Relaxed structures: SrPO3F

Films of SrPO3F with (001) faces were cut to different thicknesses. Each has the bulk's composition, and bare surfaces. The in-plane lattice was held at the bulk's, and all atoms relaxed.

SrPO3F (P21/c), relaxed in r2SCAN+D3(BJ)-ATM:
{"group": "P2_1/c", "cell": {"a": 6.68, "b": 7.096, "c": 8.701, "beta": 128.48}, "sites": [["F", "4e", 0.4374, 0.2045, 0.1213], ["O", "4e", 0.1162, 0.6822, 0.618], ["O", "4e", 0.2013, 0.0137, 0.742], ["O", "4e", 0.3527, 0.6008, 0.0481], ["P", "4e", 0.2859, 0.6458, 0.1804], ["Sr", "4e", 0.1625, 0.1382, 0.2701]]}

The (001) surface of SrPO3F (P21/c), 3.4 Å film, relaxed in HSE06:
12
Lattice="6.77 0 0 0 7.1258 0 0 0 15.7357" pbc="T T F"
F 2.948 1.04 6.704
O 2.086 4.603 6.793
O 6.653 3.371 7.309
O 6.653 5.836 7.309
P 0.76 4.603 7.479
Sr 4.337 4.603 7.625
Sr 6.497 1.04 8.11
P 3.304 1.04 8.257
O 4.181 2.273 8.427
O 4.181 6.934 8.427
O 1.978 1.04 8.943
F 1.116 4.603 9.032

The (001) surface of SrPO3F (P21/c), 3.4 Å film, relaxed in PBEsol:
12
Lattice="6.6973 0 0 0 7.0957 0 0 0 15.7357" pbc="T T F"
F 2.845 1.036 6.732
O 2.093 4.584 6.722
O 6.58 3.344 7.296
O 6.579 5.823 7.296
P 0.775 4.584 7.446
Sr 4.303 4.584 7.632
Sr 6.415 1.036 8.104
P 3.245 1.036 8.29
O 4.138 2.275 8.44
O 4.138 6.892 8.44
O 1.927 1.036 9.014
F 1.175 4.584 9.003

The (001) surface of SrPO3F (P21/c), 3.4 Å film, relaxed in r2SCAN:
12
Lattice="6.709 0 0 0 7.116 0 0 0 15.7357" pbc="T T F"
O 2.084 4.597 6.669
F 2.752 1.039 6.767
O 6.621 3.363 7.327
O 6.621 5.83 7.327
P 0.802 4.597 7.44
Sr 4.303 4.597 7.618
Sr 6.433 1.039 8.118
P 3.225 1.039 8.296
O 4.115 2.272 8.408
O 4.115 6.921 8.408
F 1.275 4.597 8.969
O 1.943 1.039 9.067

The (001) surface of SrPO3F (P21/c), 3.4 Å film, relaxed in r2SCAN+D3(BJ)-ATM:
12
Lattice="6.6817 0 0 0 7.0991 0 0 0 15.7357" pbc="T T F"
O 2.08 4.586 6.628
F 2.693 1.036 6.795
O 6.601 3.353 7.326
O 6.601 5.819 7.326
P 0.812 4.586 7.421
Sr 4.285 4.586 7.614
Sr 6.408 1.036 8.122
P 3.198 1.036 8.315
O 4.091 2.269 8.41
O 4.091 6.903 8.41
F 1.318 4.586 8.941
O 1.931 1.036 9.108

The (001) surface of SrPO3F (P21/c), 6.9 Å film, relaxed in HSE06:
24
Lattice="6.77 0 0 0 7.1258 0 0 0 19.1638" pbc="T T F"
O 2.146 4.475 6.719
F 2.558 1.529 6.86
O 6.724 5.766 7.174
O 6.685 3.312 7.358
P 0.814 4.54 7.385
Sr 4.38 4.595 7.759
O 4.194 7.068 7.761
Sr 6.506 0.93 8.114
P 3.214 1.002 8.19
O 3.942 2.203 8.789
O 2.041 0.511 8.997
F 1.25 4.65 8.951
F 0.108 2.476 10.212
O 6.086 6.614 10.167
O 4.186 4.923 10.374
P 4.914 6.123 10.974
Sr 1.622 6.196 11.05
O 3.933 0.057 11.403
Sr 3.747 2.53 11.405
P 0.543 2.586 11.779
O 1.443 3.814 11.806
O 1.403 1.359 11.99
F 5.569 5.597 12.304
O 5.981 2.65 12.445

The (001) surface of SrPO3F (P21/c), 6.9 Å film, relaxed in PBEsol:
24
Lattice="6.6973 0 0 0 7.0957 0 0 0 19.1638" pbc="T T F"
O 2.177 4.459 6.709
F 2.468 1.529 6.882
O 6.677 5.773 7.193
O 6.618 3.305 7.364
P 0.841 4.532 7.388
O 4.155 7.034 7.741
Sr 4.369 4.585 7.796
Sr 6.439 0.947 8.12
P 3.175 1 8.201
O 3.925 2.21 8.788
O 2.016 0.511 9.048
F 1.297 4.623 8.973
O 6.024 6.585 10.116
F 0.046 2.473 10.191
O 4.115 4.886 10.376
Sr 1.601 6.148 11.044
P 4.865 6.095 10.962
O 3.885 0.061 11.423
Sr 3.671 2.51 11.368
P 0.502 2.564 11.775
O 1.422 3.791 11.799
O 1.363 1.322 11.971
F 5.572 5.566 12.282
O 5.863 2.637 12.455

The (001) surface of SrPO3F (P21/c), 6.9 Å film, relaxed in r2SCAN:
24
Lattice="6.709 0 0 0 7.116 0 0 0 19.1638" pbc="T T F"
O 2.189 4.469 6.704
F 2.436 1.528 6.899
O 0.018 5.79 7.194
O 6.658 3.332 7.371
P 0.865 4.55 7.387
O 4.144 7.072 7.721
Sr 4.391 4.609 7.797
Sr 6.462 0.96 8.103
P 3.177 1.01 8.196
O 3.928 2.217 8.761
F 1.327 4.64 8.963
O 2.044 0.525 9.068
O 6.011 6.591 10.096
F 0.018 2.476 10.201
O 4.126 4.899 10.403
P 4.878 6.106 10.967
Sr 1.593 6.156 11.061
O 3.911 0.044 11.443
Sr 3.663 2.507 11.367
P 0.48 2.566 11.777
O 1.396 3.784 11.793
O 1.327 1.326 11.97
F 5.619 5.588 12.265
O 5.865 2.647 12.46

The (001) surface of SrPO3F (P21/c), 6.9 Å film, relaxed in r2SCAN+D3(BJ)-ATM:
24
Lattice="6.6817 0 0 0 7.0991 0 0 0 19.1638" pbc="T T F"
O 2.203 4.455 6.7
F 2.408 1.521 6.907
O 0.04 5.783 7.2
O 6.643 3.327 7.375
P 0.883 4.54 7.388
O 4.123 7.054 7.718
Sr 4.39 4.6 7.81
Sr 6.437 0.963 8.102
P 3.162 1.01 8.198
O 3.92 2.217 8.752
F 1.352 4.624 8.963
O 2.038 0.535 9.084
O 5.983 6.565 10.08
F 6.67 2.475 10.201
O 4.101 4.882 10.411
P 4.859 6.089 10.966
Sr 1.584 6.136 11.061
O 3.898 0.045 11.446
Sr 3.631 2.499 11.354
P 0.457 2.559 11.776
O 1.378 3.772 11.789
O 1.299 1.316 11.963
F 5.614 5.578 12.257
O 5.819 2.644 12.464

The (001) surface of SrPO3F (P21/c), 10.3 Å film, relaxed in HSE06:
36
Lattice="6.77 0 0 0 7.1258 0 0 0 22.5919" pbc="T T F"
O 2.079 4.446 6.625
F 2.49 1.467 6.86
O 6.656 5.737 7.075
O 6.634 3.289 7.337
P 0.758 4.521 7.315
Sr 4.307 4.574 7.7
O 4.114 7.05 7.848
Sr 6.472 0.888 8.023
P 3.151 1.024 8.225
O 3.891 2.249 8.738
F 1.218 4.675 8.862
O 1.965 0.597 9.053
O 6.158 6.576 10.071
F 6.625 2.231 10.334
O 4.224 4.938 10.344
P 4.932 6.186 10.841
Sr 1.651 6.204 11.115
O 3.957 0.158 11.154
O 1.464 3.721 11.438
Sr 3.77 2.641 11.476
P 0.489 2.623 11.751
O 1.197 1.375 12.248
F 5.566 5.793 12.258
O 6.033 3.013 12.521
O 3.456 4.16 13.539
F 4.203 1.112 13.73
O 1.53 5.812 13.853
P 2.27 4.587 14.367
Sr 5.719 4.451 14.569
O 1.307 3.487 14.744
Sr 1.114 1.011 14.892
P 4.663 0.958 15.277
O 5.557 6.852 15.255
O 5.535 2.174 15.517
F 2.931 5.03 15.732
O 3.342 0.883 15.967

The (001) surface of SrPO3F (P21/c), 10.3 Å film, relaxed in PBEsol:
36
Lattice="6.6973 0 0 0 7.0957 0 0 0 22.5919" pbc="T T F"
O 2.125 4.423 6.61
F 2.431 1.457 6.904
O 6.63 5.748 7.099
P 0.81 4.52 7.331
O 6.592 3.288 7.386
Sr 4.309 4.555 7.744
O 4.08 6.999 7.887
Sr 6.415 0.904 8.053
P 3.126 1.023 8.273
O 3.9 2.253 8.759
F 1.32 4.681 8.884
O 1.942 0.628 9.138
O 6.132 6.514 10.036
F 6.482 2.202 10.337
O 4.174 4.884 10.352
P 4.905 6.139 10.832
Sr 1.655 6.157 11.131
O 3.937 0.155 11.164
O 1.426 3.703 11.428
Sr 3.707 2.609 11.461
P 0.457 2.591 11.759
O 1.189 1.336 12.24
F 5.578 5.75 12.255
O 5.928 2.966 12.556
O 3.421 4.176 13.453
F 4.043 1.134 13.708
O 1.463 5.801 13.833
P 2.237 4.57 14.318
Sr 5.645 4.452 14.538
O 1.283 3.452 14.705
Sr 1.053 1.007 14.848
O 5.468 6.836 15.206
P 4.553 0.972 15.261
O 5.43 2.2 15.493
F 2.932 5.004 15.687
O 3.238 0.875 15.982

The (001) surface of SrPO3F (P21/c), 10.3 Å film, relaxed in r2SCAN:
36
Lattice="6.709 0 0 0 7.116 0 0 0 22.5919" pbc="T T F"
O 2.156 4.427 6.584
F 2.406 1.448 6.925
O 0 5.772 7.095
P 0.869 4.55 7.33
O 6.669 3.329 7.437
Sr 4.351 4.579 7.743
O 4.072 7.03 7.882
Sr 6.447 0.92 8.054
P 3.137 1.035 8.273
O 3.922 2.26 8.723
F 1.424 4.746 8.858
O 1.981 0.667 9.174
O 6.149 6.489 10.018
F 6.442 2.174 10.352
O 4.199 4.888 10.372
P 4.945 6.129 10.839
Sr 1.683 6.148 11.139
O 4 0.126 11.192
O 1.372 3.684 11.4
Sr 3.689 2.59 11.453
P 0.428 2.571 11.753
O 1.173 1.33 12.22
F 5.64 5.732 12.24
O 5.932 2.931 12.574
O 3.391 4.225 13.418
F 3.948 1.188 13.734
O 1.45 5.818 13.869
P 2.235 4.593 14.319
Sr 5.634 4.478 14.538
O 1.3 3.472 14.71
Sr 1.021 1.021 14.849
O 5.413 6.887 15.155
P 4.503 0.992 15.262
O 5.372 2.214 15.497
F 2.966 5.006 15.667
O 3.216 0.869 16.008

The (001) surface of SrPO3F (P21/c), 10.3 Å film, relaxed in r2SCAN+D3(BJ)-ATM:
36
Lattice="6.6817 0 0 0 7.0991 0 0 0 22.5919" pbc="T T F"
O 2.186 4.408 6.583
F 2.386 1.433 6.947
O 0.043 5.77 7.104
P 0.91 4.548 7.344
O 6.679 3.332 7.478
Sr 4.368 4.572 7.763
O 4.061 7.01 7.902
Sr 6.436 0.924 8.068
P 3.133 1.037 8.291
O 3.929 2.262 8.718
F 1.49 4.761 8.86
O 1.989 0.69 9.214
O 6.143 6.449 10.008
F 6.379 2.153 10.356
O 4.187 4.867 10.384
P 4.945 6.102 10.843
O 4.012 0.121 11.206
Sr 1.697 6.123 11.151
Sr 3.654 2.574 11.441
O 1.338 3.671 11.385
P 0.405 2.552 11.748
O 1.163 1.317 12.208
F 5.653 5.703 12.236
O 5.889 2.9 12.584
O 3.361 4.24 13.378
F 3.86 1.212 13.731
O 1.421 5.812 13.873
P 2.217 4.586 14.301
Sr 5.596 4.473 14.524
O 1.29 3.46 14.69
Sr 0.982 1.023 14.829
O 5.353 6.882 15.114
P 4.441 0.998 15.248
O 5.307 2.22 15.488
F 2.964 4.982 15.645
O 3.164 0.858 16.009
